Relaxed structures from a DFT study of Ni on Si's site at the Frank partial of interstitial type in Si (Fd-3m)

They can include metastable forms and reference structures, such as a clean host or a free molecule. Learned potentials proposed many of the starting structures, and made any amorphous part.

The defect in the dipole's cell (NiSi623, charge +2), relaxed in r2SCAN:
624
Lattice="20.0514 -20.3168 -0.0005 20.2121 20.3168 -0.0013 0 0 15.3992" pbc="T T T"
Si 23.079 -12.942 -0.002
Si 25.362 -12.387 0.026
Si 18.651 -9.755 0.024
Si 14.12 -9.17 0.014
Si 20.899 -9.006 0.042
Si 14.137 -6.776 0.049
Si 30.078 3.912 0.008
Si 30.056 6.418 0.027
Si 25.573 6.774 0.043
Si 18.799 9.019 0.037
Si 25.586 9.168 0.005
Si 21.049 9.767 0.017
Si 14.33 12.405 0.018
Si 25.375 -10.041 0.059
Si 27.663 -9.512 0.098
Si 27.657 -7.127 0.108
Si 20.923 -6.656 0.079
Si 29.923 -6.545 0.114
Si 23.202 -5.969 0.094
Si 16.37 -5.898 0.07
Si 29.94 -4.144 0.143
Si 23.245 -3.595 0.13
Si 16.383 -3.517 0.118
Si 25.529 -2.887 0.146
Si 11.799 -2.818 0.124
Si 18.662 -2.737 0.125
Si 21.044 2.749 0.123
Si 27.909 2.774 0.11
Si 23.326 3.525 0.112
Si 16.455 3.603 0.137
Si 23.336 5.906 0.065
Si 16.497 5.98 0.097
Si 9.776 6.562 0.131
Si 18.777 6.668 0.076
Si 12.044 7.142 0.116
Si 12.036 9.527 0.096
Si 14.323 10.058 0.057
Si 25.505 -0.473 0.242
Si 18.715 -0.365 0.187
Si 20.993 0.377 0.182
Si 14.167 2.894 0.167
Si 9.76 4.161 0.18
Si 27.765 0.294 0.335
Si 14.175 0.473 0.278
Si 11.913 -0.298 0.427
Ni 31.098 1.514 1.261
Si 8.292 -1.346 1.472
Si 6.004 -1.138 1.601
Si 33.629 -1.007 1.65
Si 35.756 -1.88 1.743
Si 5.946 1.125 1.669
Si 33.27 1.287 1.689
Si 3.836 1.96 1.744
Si 37.781 1.984 1.733
Si 22.074 18.346 1.735
Si 19.721 -19.143 1.754
Si 17.563 -15.99 1.846
Si 6.383 -4.778 1.842
Si 8.499 -3.643 1.842
Si 22.125 16.005 1.836
Si 19.925 19.163 1.751
Si 24.118 -16.056 1.879
Si 19.759 -15.197 1.863
Si 13.112 -13.154 1.898
Si 19.758 -12.864 1.905
Si 15.291 -12.205 1.905
Si 21.994 -12.134 1.926
Si 15.288 -9.855 1.937
Si 10.814 -9.582 1.899
Si 10.86 -7.2 1.893
Si 33.31 -4.717 1.892
Si 35.598 -4.199 1.867
Si 6.365 4.742 1.907
Si 33.384 4.852 1.874
Si 28.859 7.173 1.895
Si 22.198 9.026 1.945
Si 28.903 9.565 1.89
Si 24.427 9.879 1.925
Si 17.702 12.156 1.916
Si 24.431 12.238 1.887
Si 19.938 12.882 1.896
Si 26.615 13.211 1.868
Si 13.25 13.268 1.942
Si 19.927 15.214 1.852
Si 26.443 -13.246 1.95
Si 28.74 -10.434 2.026
Si 22.018 -9.796 1.964
Si 24.296 -9.166 1.985
Si 17.513 -9.005 1.954
Si 30.995 -7.483 2.026
Si 24.323 -6.798 2.015
Si 17.526 -6.646 1.992
Si 26.609 -6.17 2.034
Si 12.98 -6.034 1.976
Si 19.787 -5.874 2.007
Si 12.968 -3.597 2.038
Si 19.818 -3.511 2.046
Si 24.486 2.742 2.042
Si 19.889 3.527 2.043
Si 26.754 3.591 2.025
Si 31.387 3.59 1.993
Si 19.92 5.891 2.004
Si 26.731 6.027 1.968
Si 13.109 6.208 2.045
Si 22.183 6.664 1.985
Si 15.391 6.826 2.019
Si 8.698 7.499 2.041
Si 15.41 9.191 1.982
Si 17.686 9.819 1.958
Si 10.958 10.449 2.024
Si 26.661 -3.75 2.059
Si 28.953 -3.077 2.089
Si 22.107 -2.784 2.058
Si 15.228 -2.736 2.05
Si 22.137 -0.408 2.114
Si 17.573 0.422 2.119
Si 17.599 2.798 2.064
Si 10.792 3.154 2.139
Si 13.073 3.799 2.082
Si 15.305 -0.34 2.175
Si 24.408 0.347 2.156
Si 28.926 -0.585 2.287
Si 10.874 0.715 2.426
Si 30.994 0.308 3.157
Si 8.819 -0.075 3.336
Si 5.026 -1.932 3.548
Si 34.585 1.954 3.516
Si 32.479 -1.535 3.589
Si 2.869 -1.159 3.649
Si 36.75 1.184 3.633
Si 7.148 1.593 3.588
Si 20.742 -18.338 3.682
Si 36.819 -1.128 3.653
Si 2.83 1.157 3.669
Si 18.907 18.355 3.675
Si 20.832 -15.996 3.783
Si 23.051 -15.257 3.806
Si 16.496 -15.216 3.787
Si 16.445 -12.894 3.825
Si 23.081 -12.941 3.848
Si 18.656 -12.088 3.837
Si 11.96 -10.219 3.832
Si 9.709 -6.548 3.807
Si 5.179 -4.223 3.756
Si 9.727 -4.155 3.791
Si 32.239 -3.841 3.811
Si 7.443 3.881 3.828
Si 30.014 4.174 3.818
Si 34.547 4.244 3.791
Si 30.004 6.565 3.82
Si 32.131 7.736 3.818
Si 27.751 10.229 3.816
Si 21.051 12.108 3.824
Si 27.791 12.599 3.796
Si 23.264 12.914 3.808
Si 16.611 12.969 3.832
Si 23.221 15.237 3.766
Si 16.627 15.288 3.783
Si 18.852 16.013 3.771
Si 25.363 -12.385 3.875
Si 25.376 -10.039 3.908
Si 18.658 -9.747 3.875
Si 27.664 -9.509 3.946
Si 14.123 -9.157 3.864
Si 20.906 -8.999 3.892
Si 14.138 -6.767 3.899
Si 20.931 -6.648 3.927
Si 23.211 -5.96 3.943
Si 16.372 -5.894 3.92
Si 23.336 5.907 3.912
Si 16.497 5.979 3.946
Si 18.777 6.668 3.925
Si 25.572 6.776 3.888
Si 18.8 9.019 3.886
Si 25.587 9.17 3.851
Si 12.036 9.528 3.946
Si 21.049 9.767 3.865
Si 14.324 10.056 3.904
Si 14.332 12.403 3.864
Si 27.656 -7.123 3.957
Si 29.921 -6.536 3.96
Si 29.929 -4.13 3.994
Si 23.258 -3.584 3.976
Si 16.384 -3.514 3.969
Si 25.55 -2.877 3.995
Si 11.799 -2.817 3.973
Si 18.663 -2.735 3.974
Si 18.715 -0.364 4.036
Si 20.993 0.378 4.03
Si 21.045 2.75 3.971
Si 27.935 2.836 3.962
Si 14.167 2.894 4.016
Si 23.326 3.527 3.957
Si 16.455 3.603 3.986
Si 9.759 4.161 4.03
Si 9.775 6.561 3.981
Si 12.043 7.142 3.966
Si 25.577 -0.461 4.088
Si 14.174 0.473 4.128
Si 27.86 0.322 4.207
Si 11.911 -0.298 4.277
Si 8.291 -1.346 5.323
Si 31.442 1.417 5.277
Si 6.002 -1.14 5.452
Si 33.726 -1.082 5.5
Si 5.944 1.124 5.52
Si 33.714 1.184 5.479
Si 19.717 -19.142 5.599
Si 35.829 -1.94 5.581
Si 3.834 1.959 5.593
Si 37.778 1.987 5.573
Si 22.071 18.347 5.582
Si 19.92 19.162 5.596
Si 24.117 -16.057 5.728
Si 17.574 -15.989 5.705
Si 19.768 -15.198 5.718
Si 13.097 -13.183 5.738
Si 10.858 -7.191 5.746
Si 6.383 -4.779 5.691
Si 33.325 -4.716 5.733
Si 35.625 -4.242 5.715
Si 8.5 -3.643 5.692
Si 31.222 3.688 5.732
Si 33.331 4.813 5.709
Si 28.894 9.589 5.748
Si 24.432 12.238 5.736
Si 19.94 12.881 5.744
Si 26.616 13.21 5.717
Si 19.929 15.212 5.7
Si 22.126 16.005 5.685
Si 26.443 -13.246 5.8
Si 19.761 -12.866 5.758
Si 15.278 -12.215 5.751
Si 21.995 -12.137 5.777
Si 15.282 -9.861 5.785
Si 22.014 -9.801 5.815
Si 10.811 -9.57 5.754
Si 24.29 -9.175 5.836
Si 17.51 -9.008 5.803
Si 17.525 -6.647 5.841
Si 12.979 -6.029 5.827
Si 6.365 4.741 5.756
Si 26.727 6.045 5.82
Si 22.183 6.664 5.833
Si 28.847 7.209 5.752
Si 22.198 9.026 5.793
Si 15.411 9.19 5.831
Si 17.687 9.821 5.806
Si 24.427 9.88 5.773
Si 17.702 12.159 5.761
Si 13.252 13.268 5.784
Si 28.74 -10.433 5.875
Si 30.997 -7.479 5.873
Si 24.311 -6.812 5.866
Si 26.591 -6.194 5.887
Si 19.788 -5.874 5.855
Si 26.627 -3.788 5.916
Si 12.967 -3.594 5.889
Si 19.821 -3.51 5.893
Si 22.111 -2.782 5.904
Si 15.228 -2.735 5.9
Si 24.486 2.749 5.886
Si 17.6 2.799 5.913
Si 19.889 3.528 5.891
Si 26.746 3.611 5.872
Si 13.072 3.799 5.932
Si 19.92 5.892 5.852
Si 13.109 6.207 5.894
Si 15.391 6.826 5.868
Si 8.698 7.5 5.89
Si 10.958 10.452 5.871
Si 28.905 -3.139 5.959
Si 22.15 -0.406 5.952
Si 15.305 -0.339 6.025
Si 17.573 0.423 5.968
Si 24.428 0.353 5.988
Si 10.791 3.153 5.989
Si 28.83 -0.702 6.223
Si 10.87 0.714 6.277
Si 30.878 0.096 7.104
Si 8.814 -0.075 7.188
Si 5.024 -1.937 7.399
Si 32.536 -1.572 7.421
Si 7.14 1.592 7.442
Si 34.671 1.959 7.431
Si 20.738 -18.341 7.532
Si 2.867 -1.161 7.498
Si 36.83 -1.137 7.507
Si 2.827 1.155 7.519
Si 36.813 1.178 7.511
Si 18.916 18.351 7.529
Si 20.836 -15.998 7.637
Si 16.478 -15.217 7.631
Si 5.183 -4.229 7.609
Si 9.725 -4.152 7.644
Si 34.523 4.248 7.626
Si 23.223 15.235 7.616
Si 16.64 15.271 7.642
Si 18.859 16.009 7.622
Si 23.053 -15.259 7.659
Si 16.439 -12.896 7.672
Si 23.081 -12.944 7.699
Si 25.362 -12.388 7.726
Si 18.651 -12.091 7.686
Si 11.96 -10.226 7.679
Si 18.654 -9.751 7.725
Si 14.12 -9.159 7.713
Si 20.902 -9.003 7.742
Si 14.137 -6.768 7.748
Si 9.707 -6.543 7.661
Si 32.251 -3.863 7.656
Si 7.441 3.88 7.678
Si 29.966 4.176 7.657
Si 29.993 6.563 7.67
Si 25.568 6.783 7.742
Si 32.126 7.728 7.661
Si 18.801 9.02 7.734
Si 25.583 9.175 7.705
Si 21.052 9.766 7.716
Si 27.744 10.242 7.675
Si 21.052 12.107 7.674
Si 14.333 12.403 7.711
Si 27.787 12.608 7.651
Si 23.267 12.913 7.659
Si 16.616 12.956 7.686
Si 25.375 -10.042 7.759
Si 27.662 -9.515 7.797
Si 27.655 -7.13 7.808
Si 20.925 -6.652 7.778
Si 29.922 -6.549 7.815
Si 23.204 -5.966 7.794
Si 16.372 -5.894 7.769
Si 23.246 -3.59 7.829
Si 16.385 -3.515 7.817
Si 25.533 -2.884 7.85
Si 11.798 -2.816 7.824
Si 18.664 -2.735 7.822
Si 21.045 2.751 7.819
Si 27.902 2.827 7.81
Si 23.325 3.528 7.806
Si 16.456 3.604 7.836
Si 23.334 5.909 7.763
Si 16.499 5.98 7.796
Si 9.774 6.56 7.83
Si 18.779 6.668 7.775
Si 12.042 7.141 7.815
Si 12.036 9.527 7.794
Si 14.323 10.056 7.752
Si 29.935 -4.149 7.851
Si 18.719 -0.363 7.881
Si 21 0.379 7.872
Si 14.168 2.895 7.866
Si 9.758 4.16 7.879
Si 25.528 -0.462 7.952
Si 14.174 0.474 7.977
Si 11.911 -0.297 8.127
Si 27.788 0.307 8.078
Si 31.387 1.361 9.112
Si 8.286 -1.347 9.175
Si 5.997 -1.14 9.303
Si 33.667 1.157 9.313
Si 35.837 -1.946 9.435
Si 33.73 -1.107 9.356
Si 5.931 1.124 9.374
Si 22.075 18.345 9.435
Si 19.738 -19.144 9.466
Si 17.565 -15.989 9.549
Si 6.384 -4.784 9.549
Si 8.498 -3.643 9.546
Si 3.817 1.956 9.453
Si 37.807 1.986 9.45
Si 31.197 3.647 9.545
Si 22.13 16.003 9.535
Si 19.926 19.16 9.452
Si 24.117 -16.061 9.581
Si 19.76 -15.199 9.565
Si 13.086 -13.2 9.581
Si 19.757 -12.867 9.607
Si 15.268 -12.225 9.599
Si 21.991 -12.14 9.626
Si 15.277 -9.869 9.634
Si 10.811 -9.576 9.602
Si 10.858 -7.196 9.596
Si 33.326 -4.729 9.585
Si 35.625 -4.248 9.563
Si 6.364 4.739 9.607
Si 33.309 4.791 9.552
Si 28.842 7.208 9.604
Si 22.2 9.026 9.647
Si 28.892 9.585 9.601
Si 24.43 9.879 9.63
Si 17.705 12.151 9.615
Si 24.433 12.237 9.591
Si 19.942 12.879 9.595
Si 26.62 13.202 9.58
Si 13.253 13.258 9.636
Si 19.934 15.211 9.552
Si 26.441 -13.249 9.65
Si 28.739 -10.438 9.726
Si 22.011 -9.805 9.664
Si 24.287 -9.18 9.685
Si 17.504 -9.013 9.652
Si 30.998 -7.49 9.725
Si 24.306 -6.817 9.716
Si 17.521 -6.652 9.691
Si 26.586 -6.201 9.736
Si 12.979 -6.032 9.677
Si 19.782 -5.878 9.706
Si 12.968 -3.596 9.739
Si 19.813 -3.515 9.744
Si 15.229 -2.735 9.749
Si 24.473 2.746 9.74
Si 19.89 3.529 9.742
Si 26.732 3.603 9.726
Si 19.922 5.893 9.704
Si 26.723 6.041 9.671
Si 13.109 6.208 9.744
Si 22.186 6.664 9.687
Si 15.391 6.826 9.717
Si 8.697 7.496 9.741
Si 15.411 9.19 9.68
Si 17.688 9.816 9.657
Si 10.958 10.444 9.722
Si 26.619 -3.796 9.765
Si 28.897 -3.153 9.807
Si 22.101 -2.786 9.756
Si 22.127 -0.41 9.808
Si 17.575 0.423 9.814
Si 17.601 2.799 9.763
Si 10.792 3.154 9.838
Si 13.073 3.799 9.782
Si 15.306 -0.34 9.872
Si 24.393 0.35 9.85
Si 28.807 -0.718 10.07
Si 10.873 0.714 10.127
Si 8.818 -0.074 11.035
Si 30.857 0.074 10.961
Si 5.019 -1.931 11.252
Si 32.526 -1.582 11.273
Si 7.146 1.593 11.286
Si 34.625 1.941 11.273
Si 20.72 -18.342 11.412
Si 2.861 -1.159 11.355
Si 36.829 -1.139 11.361
Si 2.813 1.156 11.387
Si 36.78 1.176 11.359
Si 18.915 18.352 11.383
Si 20.828 -15.999 11.486
Si 23.048 -15.261 11.508
Si 16.467 -15.225 11.477
Si 16.432 -12.903 11.519
Si 23.077 -12.946 11.549
Si 18.645 -12.096 11.535
Si 11.959 -10.234 11.527
Si 9.71 -6.551 11.513
Si 5.177 -4.221 11.46
Si 9.727 -4.157 11.494
Si 32.249 -3.873 11.505
Si 7.443 3.88 11.528
Si 29.969 4.15 11.491
Si 34.51 4.234 11.466
Si 29.998 6.539 11.513
Si 32.124 7.717 11.508
Si 27.761 10.209 11.546
Si 21.05 12.108 11.526
Si 27.796 12.585 11.514
Si 23.263 12.915 11.51
Si 16.617 12.955 11.537
Si 23.219 15.237 11.47
Si 16.641 15.269 11.491
Si 18.859 16.009 11.471
Si 25.36 -12.391 11.575
Si 25.372 -10.045 11.608
Si 18.65 -9.755 11.574
Si 27.66 -9.518 11.647
Si 14.118 -9.164 11.562
Si 20.898 -9.007 11.592
Si 14.136 -6.772 11.598
Si 20.921 -6.656 11.627
Si 23.199 -5.971 11.644
Si 16.37 -5.897 11.62
Si 23.338 5.907 11.618
Si 16.498 5.98 11.647
Si 18.778 6.669 11.626
Si 25.577 6.775 11.6
Si 18.799 9.021 11.588
Si 25.589 9.166 11.56
Si 12.037 9.525 11.645
Si 21.05 9.767 11.568
Si 14.325 10.053 11.603
Si 14.334 12.398 11.562
Si 27.652 -7.135 11.658
Si 29.921 -6.556 11.662
Si 29.931 -4.159 11.698
Si 23.24 -3.595 11.678
Si 16.383 -3.517 11.668
Si 25.525 -2.892 11.698
Si 11.799 -2.818 11.674
Si 18.661 -2.737 11.674
Si 18.71 -0.365 11.733
Si 20.985 0.378 11.726
Si 21.042 2.75 11.672
Si 27.898 2.812 11.656
Si 14.168 2.895 11.716
Si 23.323 3.527 11.662
Si 16.456 3.604 11.686
Si 9.759 4.16 11.73
Si 9.775 6.56 11.681
Si 12.043 7.14 11.665
Si 25.513 -0.471 11.799
Si 14.177 0.473 11.826
Si 27.77 0.289 11.925
Si 11.914 -0.298 11.976
Si 8.292 -1.346 13.022
Si 31.335 1.294 12.976
Si 6.003 -1.138 13.151
Si 33.717 -1.109 13.212
Si 5.948 1.125 13.22
Si 33.622 1.154 13.171
Si 19.676 -19.142 13.336
Si 35.826 -1.943 13.285
Si 3.838 1.959 13.297
Si 37.721 1.979 13.33
Si 22.064 18.349 13.291
Si 19.911 19.162 13.311
Si 24.117 -16.057 13.429
Si 17.555 -15.994 13.396
Si 19.753 -15.204 13.414
Si 13.084 -13.212 13.428
Si 15.265 -12.23 13.447
Si 10.86 -7.206 13.448
Si 6.383 -4.777 13.393
Si 33.329 -4.733 13.431
Si 35.626 -4.246 13.41
Si 8.499 -3.642 13.393
Si 31.21 3.591 13.367
Si 33.304 4.778 13.397
Si 24.431 12.237 13.439
Si 19.938 12.882 13.447
Si 26.615 13.211 13.422
Si 19.925 15.214 13.406
Si 22.122 16.007 13.388
Si 26.442 -13.247 13.5
Si 19.751 -12.872 13.456
Si 21.987 -12.144 13.476
Si 15.276 -9.873 13.483
Si 22.007 -9.809 13.514
Si 10.814 -9.591 13.455
Si 24.283 -9.184 13.535
Si 17.503 -9.015 13.502
Si 17.52 -6.654 13.541
Si 12.979 -6.037 13.527
Si 6.365 4.741 13.456
Si 26.737 6.022 13.529
Si 22.184 6.663 13.536
Si 28.891 7.121 13.495
Si 22.198 9.026 13.496
Si 15.41 9.192 13.533
Si 28.917 9.53 13.477
Si 17.686 9.822 13.511
Si 24.427 9.879 13.477
Si 17.7 12.16 13.471
Si 13.255 13.257 13.485
Si 28.74 -10.435 13.576
Si 30.998 -7.487 13.576
Si 24.301 -6.823 13.565
Si 26.58 -6.208 13.585
Si 19.782 -5.879 13.556
Si 26.611 -3.808 13.612
Si 12.968 -3.599 13.589
Si 19.814 -3.516 13.595
Si 28.884 -3.165 13.647
Si 22.101 -2.787 13.607
Si 15.228 -2.737 13.6
Si 24.478 2.741 13.593
Si 17.599 2.798 13.614
Si 19.889 3.527 13.594
Si 26.745 3.59 13.581
Si 13.074 3.799 13.632
Si 19.92 5.891 13.554
Si 13.109 6.208 13.594
Si 15.391 6.827 13.569
Si 8.698 7.498 13.591
Si 10.959 10.447 13.573
Si 22.121 -0.411 13.656
Si 15.305 -0.341 13.725
Si 24.385 0.346 13.698
Si 17.573 0.422 13.669
Si 10.793 3.154 13.688
Si 28.816 -0.741 13.887
Si 10.875 0.714 13.976
Si 8.821 -0.075 14.885
Si 30.8 0.05 14.878
Si 5.026 -1.932 15.098
Si 32.489 -1.581 15.109
Si 7.151 1.594 15.137
Si 20.742 -18.339 15.237
Si 2.869 -1.158 15.2
Si 36.8 -1.134 15.22
Si 2.83 1.157 15.22
Si 34.471 1.938 15.188
Si 18.894 18.358 15.241
Si 20.831 -15.997 15.334
Si 16.468 -15.228 15.326
Si 5.178 -4.222 15.307
Si 9.727 -4.155 15.341
Si 32.258 -3.871 15.348
Si 36.667 1.177 15.254
Si 34.507 4.24 15.315
Si 27.79 12.599 15.349
Si 23.22 15.237 15.317
Si 18.848 16.015 15.326
Si 23.05 -15.258 15.357
Si 16.43 -12.904 15.369
Si 18.644 -12.097 15.384
Si 11.96 -10.248 15.38
Si 9.709 -6.548 15.358
Si 7.444 3.882 15.377
Si 32.134 7.693 15.367
Si 27.749 10.229 15.373
Si 21.05 12.108 15.375
Si 23.263 12.914 15.358
Si 16.61 12.97 15.394
Si 16.624 15.29 15.354
